Crystal record: Fr2AgF6 (Fm-3m)

The starting structure is a guess, made by putting other elements into another crystal's structure, with its cell estimated from like compounds, by learned potentials and a fit to DFT's volumes.

Method
r2SCAN: meta-GGA DFT (VASP), gave the structure
PBEsol: plane-wave DFT (VASP), relaxed for itself
PET-MAD-S 1.6: machine-learned potential, relaxed for itself

Computing times, on virtual CPUs of a shared Intel Xeon server
Method | k-points | One run
r2SCAN (VASP) | 7×7×7 | 4.8 min on 2 CPUs
PBEsol (VASP) | 7×7×7 | 3.3 min on 1 CPU
mBEEF (VASP) | 7×7×7 | 9 min on 1 CPU
rSCAN (VASP) | 7×7×7 | 11 min on 1 CPU
PET-MAD-S 1.6 | n/a | under 1 s on 1 CPU
One run is the wall time to compute the 9-atom cell from scratch, at fixed geometry with those k-points, plus any analysis of its bands, orbitals and charges, which differs between methods.

The density of states is a broadened average over interpolated bands, and can be 20% or more from the value at the Fermi level itself. A review of the runs doubts the density of states, as the average over energy may be far from the value at the Fermi level itself, and can even change the other way.

Structure
Cubic, Fm-3m (No. 225), with a = 9.199 Å
F 24e (0, 0, 0.216)
Ag 4a (0, 0, 0)
Fr 8c (1/4, 1/4, 1/4)

Properties
Property | r2SCAN | PBEsol | PET-MAD-S 1.6
Formation energy (eV/atom) | −1.976 | −1.812 | −2.062
Volume per atom (Å³) | 21.62 | 21.25 | 20.69
Density of states at E_F (states/eV per atom) | 1.14 | 1.13 | n/a

It has no band gap in r2SCAN, and the states at the Fermi level are mainly F p and Ag d. The hybrid HSE06 in the program VASP has no result, as it failed a test of convergence.

Stability
At 0 K, PET-MAD-S 1.6 finds it unstable, with imaginary vibration at the zone centre (down to 133i cm⁻¹).